Relaxed point defects in TaTiC (R-3m)

Each is one defect in a periodic cell, named by the atoms that it adds and removes. Nearby atoms may have rearranged, and its site needn't be the most stable one. Unless it was free, the lattice is the bulk crystal's, which may come from another functional.

Cu in place of one Ti atom (C18CuTa18Ti17), relaxed in r2SCAN:
54
Lattice="-1.5471 -0.8932 -9.7644 -7.7356 0.8932 9.7644 10.8298 6.2526 -19.5289" pbc="T T T"
C 9.276 5.356 -26.806
Ti 6.189 5.345 -23.193
Ti 9.298 5.368 -23.154
C 6.189 3.573 -22.027
Ta 4.644 4.467 -20.774
Ta 7.737 4.467 -20.782
Ta 4.627 2.671 -18.298
Ta 6.207 5.35 -18.274
Ta 9.262 5.348 -18.266
Ta 3.095 5.357 -18.278
C 3.095 3.572 -17.041
C 6.167 3.56 -17.039
C 4.647 6.248 -17.044
C 7.735 6.277 -17.034
Ti 3.096 1.787 -15.887
Ti 1.519 4.468 -15.897
Ti 4.67 4.469 -15.899
Cu 7.735 4.466 -15.887
Ti 1.544 0.891 -13.413
Ti -0.013 3.58 -13.429
Ti 3.094 3.581 -13.413
Ti 6.204 3.582 -13.428
Ti 4.628 6.258 -13.389
C 3.095 1.787 -12.254
C -0.001 1.79 -12.246
C 1.544 4.465 -12.248
C 4.645 4.465 -12.247
Ta 0.007 0.004 -11.003
Ta -1.545 2.681 -11.01
Ta 1.546 2.681 -11.013
Ta 4.64 2.679 -11.021
Ta 3.091 5.353 -10.997
Ta -1.549 0.895 -8.514
Ta 1.551 0.895 -8.513
Ta 0.001 3.594 -8.509
Ta 3.108 3.563 -8.525
C -3.095 1.788 -7.277
C -0.001 1.794 -7.28
C 3.095 1.787 -7.273
C 1.567 4.453 -7.27
Ti -3.106 -0.025 -6.133
Ti 0 0 -6.131
Ti -1.531 2.704 -6.135
Ti 1.529 2.701 -6.13
Ti -3.088 1.782 -3.649
Ti -0.002 1.772 -3.625
C -6.186 -0.002 -2.482
C -3.097 -0.002 -2.483
C 0.001 0 -2.452
C -1.546 2.683 -2.483
Ta -4.641 0.891 -1.249
Ta -1.555 0.894 -1.232
Ta -3.096 1.803 1.239
Ti -4.632 0.867 3.634

Cu in place of one Ta atom (C18CuTa17Ti18), relaxed in r2SCAN:
54
Lattice="-1.5471 -0.8932 -9.7644 -7.7356 0.8932 9.7644 10.8298 6.2526 -19.5289" pbc="T T T"
C 9.319 5.38 -26.774
Ti 6.195 5.353 -23.165
Ti 9.295 5.366 -23.164
C 6.196 3.577 -21.988
Ta 4.647 4.476 -20.755
Ta 7.744 4.471 -20.774
Cu 9.285 5.361 -18.388
Ta 3.065 5.37 -18.275
Ta 6.228 5.37 -18.276
Ta 4.645 2.682 -18.23
C 4.647 6.247 -17.08
C 3.085 3.583 -17.03
C 6.205 3.582 -17.032
C 7.707 6.273 -17.006
Ti 3.076 1.776 -15.89
Ti 1.5 4.5 -15.947
Ti 4.646 4.492 -15.885
Ti 7.787 4.496 -15.942
Ti 1.557 0.899 -13.405
Ti -0.002 3.581 -13.4
Ti 3.112 3.587 -13.394
Ti 6.191 3.574 -13.392
Ti 4.642 6.237 -13.393
C 1.551 4.464 -12.255
C 0.001 1.791 -12.248
C 3.106 1.793 -12.248
C 4.646 4.467 -12.21
Ta 0.001 0.001 -11.02
Ta -1.536 2.68 -10.991
Ta 1.553 2.687 -11.021
Ta 4.639 2.678 -10.988
Ta 3.097 5.362 -11.003
Ta 1.551 0.895 -8.554
Ta -1.552 0.862 -8.51
Ta 0.029 3.602 -8.512
Ta 3.072 3.601 -8.51
C -3.09 1.773 -7.265
C -0.003 1.794 -7.316
C 3.105 1.793 -7.32
C 1.55 4.431 -7.242
Ti -3.089 -0.058 -6.183
Ti 0.06 0.034 -6.108
Ti 1.552 2.616 -6.112
Ti -1.523 2.67 -6.121
Ti -3.073 1.794 -3.629
Ti -0.013 1.795 -3.629
C -6.184 -0.001 -2.483
C -3.094 0.005 -2.491
C 0.011 0.006 -2.479
C -1.544 2.683 -2.446
Ta -4.632 0.895 -1.256
Ta -1.543 0.895 -1.239
Ta -3.081 1.753 1.254
Ti -4.694 0.929 3.653

Cu in place of one C atom (C17CuTa18Ti18, net moment 3.7 μB), relaxed in r2SCAN:
54
Lattice="-1.5471 -0.8932 -9.7644 -7.7356 0.8932 9.7644 10.8298 6.2526 -19.5289" pbc="T T T"
Cu 9.281 5.359 -26.21
Ti 9.28 5.358 -23.28
Ti 6.16 5.348 -23.15
C 6.183 3.569 -22.001
Ta 4.638 4.466 -20.751
Ta 7.751 4.475 -20.788
Ta 9.241 5.335 -18.352
Ta 4.655 2.688 -18.278
Ta 3.131 5.336 -18.342
Ta 6.189 5.341 -18.291
C 3.092 3.566 -17.094
C 4.646 6.257 -17.102
C 7.73 6.254 -17.1
C 6.189 3.573 -16.996
Ti 3.11 1.796 -15.928
Ti 4.586 4.5 -15.901
Ti 7.79 4.497 -15.905
Ti 1.543 4.106 -15.756
Ti 1.557 0.899 -13.443
Ti 3.125 3.546 -13.393
Ti -0.024 3.554 -13.386
Ti 6.185 3.571 -13.399
Ti 4.677 6.235 -13.397
C 1.546 4.467 -12.285
C 0.002 1.786 -12.248
C 3.093 1.785 -12.233
C 4.652 4.463 -12.234
Ta -0.009 -0.005 -11.032
Ta -1.55 2.677 -10.987
Ta 1.545 2.685 -11.022
Ta 4.649 2.684 -10.999
Ta 3.085 5.374 -11.045
Ta -1.549 0.937 -8.578
Ta 1.546 0.893 -8.562
Ta 3.093 3.574 -8.554
Ta -0.015 3.582 -8.526
C -3.101 1.788 -7.33
C 0.006 1.789 -7.337
C 3.092 1.785 -7.311
C 1.545 4.46 -7.336
Ti 1.527 2.689 -6.172
Ti -1.545 2.615 -6.136
Ti -3.408 0.177 -5.991
Ti 0.311 0.18 -5.995
Ti -3.102 1.826 -3.629
Ti 0.002 1.826 -3.632
C -6.188 0.002 -2.483
C -3.094 -0.001 -2.521
C 0.001 0.001 -2.534
C -1.544 2.69 -2.469
Ta -4.638 0.888 -1.258
Ta -1.539 0.878 -1.28
Ta -3.093 1.785 1.21
Ti -4.644 0.871 3.593
